Relaxed surfaces of Zr7Pt3 (P63mc)

Miller indices refer to the conventional cell with roughly a = 9.3 Å, c = 5.8 Å. A slab's termination, or an adsorbate's site, needn't be the most stable one. Unless it was free, the lattice is the bulk crystal's, which may come from another functional.

A (10-10) slab with N added as an adsorbate (NPt24Zr56), relaxed in RPBE with the first 40 atoms held:
81
Lattice="5.89 9.3199 0 -5.89 9.3199 0 0 0 29.7874" pbc="T T F"
Zr -2.655 9.32 6.52
Zr 3.235 9.32 6.52
Zr -0.906 2.708 6.823
Zr -0.906 6.612 6.823
Zr -0.906 12.028 6.823
Zr -0.906 15.932 6.823
Pt -4.183 7.239 7.083
Pt 1.707 7.239 7.083
Pt -4.183 11.401 7.083
Pt 1.707 11.401 7.083
Zr 2.016 4.66 7.785
Zr 2.016 13.98 7.785
Zr -0.015 9.32 8.309
Zr 5.875 9.32 8.309
Pt -1.244 4.66 8.557
Pt -1.244 13.98 8.557
Zr -2.549 7.59 9.262
Zr 3.341 7.59 9.262
Zr -2.549 11.05 9.262
Zr 3.341 11.05 9.262
Zr 0.357 2.896 9.953
Zr 0.357 6.423 9.953
Zr 0.357 12.216 9.953
Zr 0.357 15.743 9.953
Pt -4.213 9.32 10.595
Pt 1.677 9.32 10.595
Zr -2.874 4.66 10.939
Zr -2.874 13.98 10.939
Zr -0.892 9.32 11.496
Zr 4.998 9.32 11.496
Pt -1.229 2.656 12.129
Pt -1.229 6.664 12.129
Pt -1.229 11.975 12.129
Pt -1.229 15.984 12.129
Zr -3.809 7.437 12.542
Zr 2.081 7.437 12.542
Zr -3.809 11.203 12.542
Zr 2.081 11.203 12.542
Zr 0.414 4.66 12.983
Zr 0.414 13.98 12.983
Zr -2.541 4.66 14.316
Zr -2.525 13.98 14.279
Zr -0.855 11.187 14.74
Zr -0.855 16.773 14.74
Zr -0.883 1.882 14.76
Zr -0.883 7.438 14.76
Pt 1.714 6.666 15.135
Pt -4.176 11.974 15.135
Pt -4.165 6.665 15.177
Pt 1.725 11.975 15.177
Zr -3.838 9.325 15.821
Zr 2.052 9.315 15.821
Zr 0.128 4.66 16.339
Zr 0.1 13.98 16.34
Pt -1.273 9.32 16.713
Pt 4.617 9.32 16.713
Zr 3.285 6.432 17.321
Zr -2.605 12.207 17.321
Zr -2.61 6.453 17.41
Zr 3.28 12.187 17.41
Zr 0.389 1.789 18.015
Zr 0.389 7.531 18.015
Zr 0.376 11.051 18.015
Zr 0.376 16.909 18.015
Pt 1.718 4.66 18.589
Pt 1.7 13.98 18.776
Zr 2.861 9.287 18.981
Zr -3.029 9.352 18.981
Zr -0.968 13.98 19.447
Zr -0.805 4.66 19.93
Pt -1.361 7.287 20.157
Pt 4.529 11.353 20.157
Pt -1.249 11.454 20.226
Pt -1.249 16.506 20.226
Zr -3.945 6.638 20.506
Zr 1.945 12.002 20.506
Zr 1.943 6.509 20.609
Zr -3.947 12.13 20.609
Zr -5.692 9.335 20.725
Zr 0.198 9.305 20.725
N 1.039 4.66 20.965

A (10-10) slab with N added as an adsorbate (NPt24Zr56), relaxed in RPBE with the first 40 atoms held:
81
Lattice="5.89 9.3199 0 -5.89 9.3199 0 0 0 29.7874" pbc="T T F"
Zr -2.655 9.32 6.52
Zr 3.235 9.32 6.52
Zr -0.906 2.708 6.823
Zr -0.906 6.612 6.823
Zr -0.906 12.028 6.823
Zr -0.906 15.932 6.823
Pt -4.183 7.239 7.083
Pt 1.707 7.239 7.083
Pt -4.183 11.401 7.083
Pt 1.707 11.401 7.083
Zr 2.016 4.66 7.785
Zr 2.016 13.98 7.785
Zr -0.015 9.32 8.309
Zr 5.875 9.32 8.309
Pt -1.244 4.66 8.557
Pt -1.244 13.98 8.557
Zr -2.549 7.59 9.262
Zr 3.341 7.59 9.262
Zr -2.549 11.05 9.262
Zr 3.341 11.05 9.262
Zr 0.357 2.896 9.953
Zr 0.357 6.423 9.953
Zr 0.357 12.216 9.953
Zr 0.357 15.743 9.953
Pt -4.213 9.32 10.595
Pt 1.677 9.32 10.595
Zr -2.874 4.66 10.939
Zr -2.874 13.98 10.939
Zr -0.892 9.32 11.496
Zr 4.998 9.32 11.496
Pt -1.229 2.656 12.129
Pt -1.229 6.664 12.129
Pt -1.229 11.975 12.129
Pt -1.229 15.984 12.129
Zr -3.809 7.437 12.542
Zr 2.081 7.437 12.542
Zr -3.809 11.203 12.542
Zr 2.081 11.203 12.542
Zr 0.414 4.66 12.983
Zr 0.414 13.98 12.983
Zr -2.523 4.649 14.318
Zr -2.523 13.991 14.318
Zr -0.857 7.386 14.725
Zr -0.857 11.253 14.725
Zr -0.861 1.891 14.76
Zr -0.861 16.749 14.76
Pt -4.16 6.66 15.158
Pt 1.736 6.657 15.17
Pt -4.16 11.98 15.158
Pt 1.736 11.983 15.17
Zr -3.854 9.32 15.76
Zr 2.084 9.32 15.769
Zr 0.073 4.655 16.38
Zr 0.073 13.985 16.38
Pt -1.25 9.32 16.605
Pt 4.651 9.32 16.711
Zr -2.536 6.4 17.345
Zr -2.536 12.24 17.345
Zr 3.292 6.395 17.399
Zr 3.292 12.245 17.399
Zr 0.385 7.586 17.91
Zr 0.385 11.054 17.91
Zr 0.421 1.767 18.008
Zr 0.421 16.873 18.008
Pt 1.756 4.567 18.841
Pt 1.756 14.073 18.841
Zr -2.96 9.32 18.856
Zr 2.994 9.32 18.868
Zr -0.878 4.714 19.548
Zr -0.878 13.926 19.548
Pt 4.533 7.196 20.157
Pt -0.937 7.332 20.245
Pt -0.937 11.308 20.245
Pt 4.533 11.444 20.157
Zr 1.885 6.644 20.445
Zr 1.885 11.996 20.445
Zr -3.674 6.854 20.507
Zr -3.674 11.786 20.507
Zr -5.715 9.32 20.658
N -3.697 9.32 21.216
Zr -1.781 9.32 21.8

A (10-10) slab with H added as an adsorbate (HPt6Zr14), relaxed in RPBE with the first 10 atoms held:
21
Lattice="5.89 0 0 0 9.3199 0 0 0 21.7161" pbc="T T F"
Zr 3.276 0 6.495
Zr 5.015 2.733 6.838
Zr 5.015 6.587 6.838
Pt 1.714 2.058 7.078
Pt 1.714 7.262 7.078
Zr 2.015 4.66 7.771
Zr 0.017 0 8.307
Pt 4.63 4.66 8.578
Zr 3.337 1.759 9.245
Zr 3.337 7.561 9.245
Zr 0.406 2.893 9.957
Zr 0.382 6.407 9.988
Pt 1.682 0.001 10.643
Zr 2.984 4.675 10.899
Zr 4.976 9.306 11.444
Pt 4.633 2.635 12.042
Pt 4.691 6.68 12.166
Zr 2.075 1.968 12.449
Zr 2.072 7.382 12.353
Zr 0.44 4.559 12.83
H 1.338 3.146 13.977

A (10-10) slab with H added as an adsorbate (HPt6Zr14), relaxed in RPBE with the first 10 atoms held:
21
Lattice="5.89 0 0 0 9.3199 0 0 0 21.7161" pbc="T T F"
Zr 3.276 0 6.495
Zr 5.015 2.733 6.838
Zr 5.015 6.587 6.838
Pt 1.714 2.058 7.078
Pt 1.714 7.262 7.078
Zr 2.015 4.66 7.771
Zr 0.017 0 8.307
Pt 4.63 4.66 8.578
Zr 3.337 1.759 9.245
Zr 3.337 7.561 9.245
Zr 0.395 6.41 9.939
Zr 0.395 2.917 9.973
Pt 1.696 9.307 10.62
Zr 2.944 4.671 10.935
Zr 4.991 0.013 11.433
Pt 4.668 2.587 12.113
Pt 4.686 6.779 12.124
Zr 2.092 1.901 12.364
Zr 2.069 7.358 12.39
Zr 0.298 4.699 12.706
H 2.231 5.302 12.887
